Relaxed structures from a DFT study of interstitial H in amorphous InGaZnO4 of low density (5.24 g/cm³)

They can include metastable forms and reference structures, such as a clean host or a free molecule. Learned potentials proposed many of the starting structures, and made any amorphous part.

A periodic cell (Ga24HIn24O96Zn24, charge -1), relaxed in r2SCAN:
169
Lattice="13.1051 0 0 0 13.1051 0 0 0 13.1051" pbc="T T T"
Zn 10.642 4.551 0.05
Zn 5.064 1.829 0.115
Ga 9.657 7.621 0.125
O 5.776 12.678 0.095
O 0.301 10.408 0.242
O 5.218 4.004 0.298
O 1.302 5.316 0.42
O 11.358 8.222 0.366
O 9.268 5.872 0.521
O 5.643 9.455 0.544
In 2.464 7.092 0.582
Zn 7.596 10.12 0.568
Ga 4.681 11.135 0.566
Zn 12.418 12.007 0.626
O 3.255 1.347 0.684
O 2.86 11.444 0.898
O 10.834 0.006 0.966
O 0.27 2.447 1.165
O 6.548 6.584 1.167
O 8.693 8.697 1.293
O 8.153 11.836 1.349
O 10.177 3.212 1.517
O 6.392 1.988 1.613
O 11.963 5.454 1.587
In 1.608 0.595 1.667
Ga 0.439 4.302 1.841
Ga 8.067 5.963 1.917
Zn 5.489 8.008 1.878
Ga 5.617 3.695 2.043
In 12.51 7.455 1.967
O 1.26 8.254 1.955
Zn 1.413 10.298 1.995
Zn 11.67 1.937 2.101
In 6.533 12.989 2.214
O 3.755 7.071 2.267
Ga 9.6 12.623 2.304
In 8.413 2.617 2.426
O 5.132 11.414 2.461
O 0.28 12.05 2.462
O 7.269 4.376 2.607
Zn 9.886 9.201 2.676
O 8.32 0.704 3.136
In 10.751 4.687 3.213
O 4.349 3.822 3.319
O 1.292 5.15 3.295
O 12.471 3.441 3.374
O 9.153 6.167 3.392
O 10.182 11.143 3.376
O 2.458 0.624 3.536
O 10.978 0.74 3.468
Zn 3.201 5.44 3.47
O 11.373 8.272 3.482
O 2.555 10.26 3.601
O 5.612 8.603 3.791
In 3.35 8.413 3.901
In 3.679 12.085 3.908
O 5.34 0.533 4.021
Zn 5.938 10.444 4.088
In 12.178 12.245 4.126
O 9.326 3.417 4.244
O 7.39 11.627 4.309
O 8.781 8.878 4.453
Zn 8.075 4.894 4.716
Ga 8.93 10.728 4.738
In 4.546 2.363 4.84
Ga 0.32 4.342 4.779
Zn 10.363 1.839 4.949
O 11.668 5.575 4.963
O 3.349 6.702 5
Zn 7.049 7.943 4.963
Ga 1.705 1.299 5.093
In 10.339 7.377 5.082
O 1.831 3.107 5.151
In 7.153 0.448 5.294
O 6.633 6.027 5.373
O 0.33 0.242 5.517
O 4.519 10.929 5.46
O 6.523 2.443 5.7
O 11.812 2.794 5.928
Zn 4.743 5.922 6.013
O 11.496 11.738 5.975
O 9.062 0.938 6.109
O 3.275 0.988 6.073
O 9.257 5.921 6.196
O 4.221 3.982 6.298
O 8.934 10.975 6.534
O 0.62 4.762 6.585
H 12.208 2.371 6.704
In 10.896 4.605 6.761
Ga 2.38 4.025 6.866
O 7.394 8.364 6.912
Zn 9.956 12.548 6.98
O 10.523 8.495 7.058
Ga 4.857 11.504 7.135
O 6.319 12.645 7.051
Ga 12.798 12.554 7.145
Zn 5.779 3.307 7.303
In 7.532 6.276 7.389
Ga 8.859 9.363 7.406
In 8.89 2.718 7.541
Ga 2.748 0.876 7.858
O 5.365 6.566 7.883
O 0.212 10.895 7.86
O 2.654 5.533 7.951
O 7.274 4.261 8.118
In 12.241 9.217 8.064
O 11.294 0.108 8.232
Zn 0.569 5.896 8.186
O 1.056 0.226 8.269
O 2.335 2.687 8.285
O 3.805 12.521 8.319
O 0.566 7.8 8.445
O 11.505 5.559 8.517
Zn 5.224 8.377 8.476
O 5.181 10.248 8.462
Ga 6.338 0.469 8.611
O 5.181 1.92 8.587
O 8.017 1.177 8.764
O 12.424 2.804 9.022
Ga 4.004 5.881 9.065
O 8.519 10.044 9.078
O 8.495 6.692 9.258
Zn 1.158 11.681 9.376
Ga 11.422 1.359 9.547
Ga 1.05 3.155 9.554
In 10.54 6.954 9.731
Zn 6.732 10.451 9.723
O 3.667 7.612 9.777
O 9.928 2.587 9.858
O 4.864 4.561 10.006
Zn 6.985 4.688 9.992
O 0.927 4.944 9.982
O 11.214 8.926 9.95
Zn 11.25 4.099 10.059
Zn 4.243 11.849 10.122
O 6.208 12.442 10.12
Ga 5.149 2.768 10.237
In 1.676 8.095 10.202
O 6.253 8.548 10.338
Ga 8.365 1.832 10.476
O 0.862 10.059 10.521
Ga 7.606 7.395 10.719
In 9.534 10.108 10.829
O 2.406 12.333 10.761
O 6.951 2.915 10.859
O 1.237 2.325 11.182
O 11.68 0.857 11.284
O 10.974 5.658 11.285
O 4.486 1.571 11.373
O 6.966 5.877 11.494
O 9.091 8.117 11.54
O 0.269 7.431 11.574
O 8.513 0.468 11.704
In 4.646 8.594 11.724
O 4.342 10.7 11.695
O 7.684 10.734 11.734
In 0.051 5.392 11.818
In 2.567 0.942 11.884
In 12.361 9.295 11.896
Ga 7.035 12.46 11.866
O 10.938 11.016 11.951
O 12.025 3.564 12.144
In 2.074 10.749 12.179
Zn 10.312 12.909 12.197
Ga 12.89 1.912 12.345
O 2.586 8.672 12.255
O 4.29 6.718 12.559
Ga 5.715 5.655 12.842
O 0.642 0.248 12.927

A periodic cell (Ga24HIn24O96Zn24, charge -1), relaxed in HSE06:
169
Lattice="13.1051 0 0 0 13.1051 0 0 0 13.1051" pbc="T T T"
Zn 5.039 1.86 0.124
Zn 10.646 4.555 0.053
Ga 9.653 7.634 0.119
O 5.785 12.656 0.081
O 0.299 10.425 0.21
O 5.206 4.016 0.323
O 11.356 8.225 0.335
O 1.29 5.35 0.42
O 9.272 5.886 0.513
O 5.642 9.453 0.543
In 2.462 7.106 0.599
Zn 7.593 10.121 0.556
Ga 4.691 11.127 0.558
Zn 12.448 12.025 0.649
O 3.246 1.316 0.688
O 2.877 11.378 0.878
O 10.822 13.065 0.957
O 0.285 2.475 1.202
O 6.547 6.572 1.187
O 8.702 8.708 1.283
O 8.129 11.829 1.358
O 10.174 3.231 1.525
O 6.388 1.991 1.609
O 11.965 5.477 1.609
In 1.581 0.674 1.692
Ga 0.44 4.335 1.848
Ga 8.075 5.949 1.905
In 12.488 7.482 1.944
Zn 5.49 8.007 1.882
O 1.228 8.265 1.912
Zn 1.434 10.301 1.987
Zn 11.671 1.989 2.129
Ga 5.627 3.692 2.057
In 6.531 13.005 2.199
O 3.738 7.109 2.284
Ga 9.587 12.61 2.286
In 8.427 2.623 2.434
O 5.136 11.437 2.457
O 0.298 12.073 2.47
O 7.282 4.364 2.593
Zn 9.871 9.207 2.69
O 8.328 0.711 3.101
In 10.753 4.719 3.229
O 4.37 3.823 3.339
O 1.31 5.132 3.305
O 12.456 3.478 3.389
O 9.148 6.171 3.38
O 10.178 11.155 3.372
O 2.462 0.616 3.536
O 10.992 0.763 3.462
Zn 3.21 5.458 3.484
O 11.363 8.262 3.47
O 2.575 10.251 3.607
O 5.631 8.627 3.795
In 3.396 8.435 3.933
In 3.68 12.084 3.888
O 5.349 0.54 4.018
Zn 5.944 10.476 4.082
In 12.183 12.278 4.114
O 9.33 3.435 4.237
O 7.407 11.64 4.327
O 8.795 8.893 4.461
Zn 8.09 4.925 4.714
Ga 8.947 10.742 4.746
In 4.563 2.359 4.849
Ga 0.329 4.337 4.786
Zn 10.361 1.854 4.949
O 11.648 5.595 4.983
O 3.375 6.727 5.009
Zn 7.06 7.944 4.968
Ga 1.719 1.285 5.097
In 10.354 7.396 5.092
O 1.814 3.087 5.162
In 7.143 0.439 5.303
O 6.632 6.031 5.384
O 0.351 0.224 5.515
O 4.518 10.956 5.452
O 6.512 2.417 5.725
O 11.801 2.817 5.945
O 11.49 11.772 5.944
Zn 4.745 5.914 6.033
O 9.05 0.944 6.096
O 3.284 0.996 6.076
O 9.246 5.95 6.191
O 4.217 3.971 6.297
O 8.953 10.975 6.538
O 0.648 4.778 6.568
H 12.187 2.4 6.723
In 10.853 4.617 6.754
Ga 2.381 4.005 6.868
O 7.42 8.353 6.906
O 10.542 8.514 7.028
Zn 9.958 12.565 6.974
Ga 4.855 11.505 7.134
Ga 12.792 12.538 7.135
O 6.317 12.64 7.057
Zn 5.77 3.299 7.319
In 7.526 6.281 7.393
Ga 8.872 9.36 7.394
In 8.871 2.721 7.529
Ga 2.737 0.859 7.85
O 5.36 6.566 7.896
O 0.169 10.877 7.861
O 2.661 5.494 7.973
O 7.261 4.274 8.118
In 12.247 9.18 8.066
O 11.3 0.105 8.233
Zn 0.576 5.888 8.178
O 1.06 0.19 8.255
O 2.32 2.664 8.281
O 3.803 12.518 8.316
O 0.591 7.794 8.428
O 5.175 10.241 8.449
O 11.48 5.557 8.504
Zn 5.169 8.369 8.514
Ga 6.343 0.465 8.611
O 5.191 1.911 8.606
O 8.013 1.19 8.757
O 12.435 2.785 9.033
Ga 4.009 5.862 9.072
O 8.515 10.023 9.068
O 8.486 6.68 9.266
Zn 1.144 11.664 9.373
Ga 11.423 1.349 9.549
Ga 1.056 3.143 9.562
In 10.526 6.924 9.747
Zn 6.728 10.436 9.713
O 3.651 7.587 9.785
O 9.937 2.573 9.868
O 11.204 8.883 9.928
Zn 11.262 4.089 10.033
O 4.861 4.545 10.013
Zn 6.979 4.677 10.002
O 0.904 4.927 9.984
Zn 4.238 11.845 10.119
O 6.208 12.434 10.113
Ga 5.155 2.755 10.248
In 1.668 8.084 10.197
O 6.237 8.537 10.352
Ga 8.373 1.825 10.471
O 0.873 10.041 10.511
Ga 7.593 7.387 10.718
In 9.527 10.077 10.804
O 2.4 12.319 10.778
O 6.958 2.903 10.86
O 1.253 2.309 11.183
O 11.689 0.861 11.287
O 10.98 5.627 11.275
O 4.464 1.585 11.388
O 6.947 5.88 11.5
O 0.24 7.431 11.533
O 9.077 8.106 11.535
O 8.517 0.451 11.683
In 4.639 8.587 11.736
O 4.341 10.676 11.678
O 7.696 10.728 11.72
In 0.054 5.4 11.814
In 2.562 0.92 11.896
In 12.361 9.303 11.878
O 10.938 10.998 11.875
Ga 7.041 12.447 11.854
O 12.057 3.574 12.175
O 2.577 8.645 12.236
In 2.083 10.718 12.17
Zn 10.325 12.886 12.183
Ga 12.897 1.921 12.338
O 4.295 6.733 12.595
Ga 5.712 5.659 12.859
O 0.642 0.288 12.957
